Relaxed surfaces of Cs3AuSn4 (P-4m2)

Miller indices refer to the conventional cell with roughly a = 7.2 Å, c = 6.5 Å. A slab's termination, or an adsorbate's site, needn't be the most stable one. Unless it was free, the lattice is the bulk crystal's, which may come from another functional.

A (100) slab (2 Au, 6 Cs and 8 Sn atoms), relaxed in r2SCAN with the first 4 atoms held:
16
Lattice="6.6643 0 0 0 7.3334 0 0 0 31.0468" pbc="T T F"
Sn 2.341 0 13.407
Cs 5.689 0 15.523
Cs 3.332 3.667 15.523
Sn 2.341 0 17.64
Cs 5.635 0 8.529
Sn 2.399 0 10.334
Cs 1.06 3.667 11.471
Au 0.012 0 11.873
Sn 4.342 1.575 11.922
Sn 4.342 5.759 11.922
Sn 4.372 1.524 19.113
Sn 4.372 5.81 19.113
Cs 1.04 3.667 19.155
Au 0.068 0 19.271
Sn 2.426 0 20.782
Cs 4.258 3.667 22.222

A (100) slab (4 Au, 12 Cs and 16 Sn atoms), relaxed in r2SCAN with the first 8 atoms held:
32
Lattice="7.3334 0 0 0 13.3286 0 0 0 31.0468" pbc="T T F"
Sn 0 4.323 13.407
Sn 0 10.987 13.407
Cs 0 0.975 15.523
Cs 3.667 3.332 15.523
Cs 0 7.639 15.523
Cs 3.667 9.996 15.523
Sn 0 4.323 17.64
Sn 0 10.987 17.64
Cs 0 7.725 8.522
Cs 3.667 2.308 8.843
Sn 0 4.211 10.284
Sn 0 10.953 10.311
Cs 3.667 12.179 11.532
Cs 3.667 5.687 11.802
Au 0 6.624 11.845
Au 0 13.288 11.806
Sn 1.537 2.293 11.948
Sn 5.796 2.293 11.948
Sn 1.558 8.983 11.913
Sn 5.776 8.983 11.913
Sn 1.558 2.319 19.134
Sn 5.776 2.319 19.134
Sn 1.537 8.957 19.099
Sn 5.796 8.957 19.099
Au 0 6.624 19.24
Cs 3.667 12.352 19.244
Au 0 13.288 19.202
Cs 3.667 5.515 19.515
Sn 0 4.288 20.736
Sn 0 10.875 20.763
Cs 3.667 8.972 22.204
Cs 0 1.06 22.525

A (100) slab (2 Au, 6 Cs and 8 Sn atoms), relaxed in r2SCAN with the first 7 atoms held:
16
Lattice="6.6643 0 0 0 7.3334 0 0 0 28.9306" pbc="T T F"
Cs 5.689 0 13.407
Cs 3.332 3.667 13.407
Sn 2.341 0 15.523
Au 0 0 17.074
Sn 4.323 1.55 17.074
Cs 0.975 3.667 17.074
Sn 4.323 5.783 17.074
Sn 2.458 0 8.373
Cs 0.912 3.667 8.626
Au 0.059 0 9.936
Sn 4.352 1.58 9.966
Sn 4.352 5.753 9.966
Sn 2.386 0 11.516
Sn 2.38 0 18.666
Cs 3.241 3.667 20.367
Cs 5.799 0 20.57

A (110) slab (3 Au, 9 Cs and 12 Sn atoms), relaxed in r2SCAN with the first 10 atoms held:
24
Lattice="6.6643 0 0 0 10.371 0 0 0 31.9365" pbc="T T F"
Cs 0.975 2.593 13.376
Cs 5.689 7.778 13.376
Sn 4.323 1.096 14.872
Sn 2.341 9.275 14.872
Au 0 0 15.968
Cs 3.332 5.186 15.968
Sn 2.341 1.096 17.065
Sn 4.323 9.275 17.065
Cs 5.689 2.593 18.561
Cs 0.975 7.778 18.561
Cs 0.961 6.64 7.758
Sn 4.297 6.134 9.602
Sn 2.391 3.879 9.85
Au 0.007 5.125 10.778
Cs 3.564 0.145 10.95
Sn 2.301 6.368 11.77
Sn 4.329 4.233 12.024
Sn 2.335 4.233 19.913
Sn 4.363 6.368 20.166
Cs 3.1 0.145 20.987
Au 6.658 5.125 21.158
Sn 4.273 3.879 22.087
Sn 2.367 6.134 22.335
Cs 5.704 6.64 24.179

A (210) slab (4 Au, 12 Cs and 16 Sn atoms), relaxed in r2SCAN with the first 12 atoms held:
32
Lattice="6.6643 0 0 0 16.398 0 0 0 29.4984" pbc="T T F"
Sn 4.323 14.505 12.416
Cs 5.689 4.919 13.109
Au 0 13.118 13.109
Sn 4.323 11.732 13.803
Sn 2.341 13.812 14.496
Cs 3.332 1.64 14.749
Cs 0.975 9.839 14.749
Sn 2.341 5.866 15.002
Sn 4.323 7.946 15.696
Au 0 6.559 16.389
Cs 5.689 14.758 16.389
Sn 4.323 5.172 17.082
Cs 5.749 3.004 6.539
Sn 2.461 3.17 8.365
Sn 4.389 5.115 9.44
Au 0.095 3.63 9.843
Cs 5.637 11.935 9.896
Sn 4.464 2.082 10.262
Cs 1.151 -0.001 10.92
Sn 2.441 3.929 11.333
Cs 2.74 7.925 11.549
Sn 2.354 12.394 11.718
Sn 2.357 7.289 17.781
Cs 3.264 11.625 17.788
Sn 2.375 15.518 18.241
Cs 1.092 3.313 18.493
Sn 4.426 1.162 18.857
Au 0.082 16.217 19.63
Cs 5.656 7.47 19.713
Sn 4.35 14.818 20.316
Sn 2.506 0.653 20.972
Cs 0.908 14.036 22.218

A (221) slab (5 Au, 15 Cs and 20 Sn atoms), relaxed in r2SCAN with the first 15 atoms held:
40
Lattice="10.371 0 0 5.1855 14.3018 0 0 0 29.1687" pbc="T T F"
Sn 4.089 6.115 12.83
Cs 2.593 2.482 13.023
Sn 6.282 13.121 13.203
Au 5.186 10.541 13.376
Sn 6.282 7.962 13.549
Cs 7.778 4.299 13.73
Sn 9.275 0.666 13.922
Cs 10.371 13.647 14.584
Sn 14.46 12.326 15.247
Cs 12.964 8.693 15.439
Sn 11.467 5.03 15.62
Au 10.371 2.451 15.792
Sn 6.282 14.173 15.965
Cs 7.778 10.51 16.146
Sn 9.275 6.877 16.338
Cs 6.487 4.445 7.745
Sn 6.256 0.658 8.571
Sn 3.926 2.301 9.348
Cs 10.419 1.104 9.79
Cs 7.458 10.637 10.431
Sn 9.5 13.996 10.608
Sn 6.267 6.877 10.802
Au 5.128 4.265 11.038
Cs 12.987 12.375 11.21
Sn 6.296 1.769 11.328
Sn 4.076 8.732 11.495
Cs 10.609 7.032 12.134
Cs 5.344 5.862 16.871
Sn 9.277 4.287 17.712
Cs 7.795 0.622 17.866
Sn 11.415 11.202 17.994
Au 10.309 8.658 18.194
Sn 11.537 6.106 18.341
Sn 9.297 13.148 18.642
Cs 2.227 2.347 18.767
Cs 5.08 11.706 19.305
Sn 9.002 10.549 19.918
Au 10.664 14.121 20.701
Sn 11.552 11.632 20.89
Cs 10.528 7.632 21.604
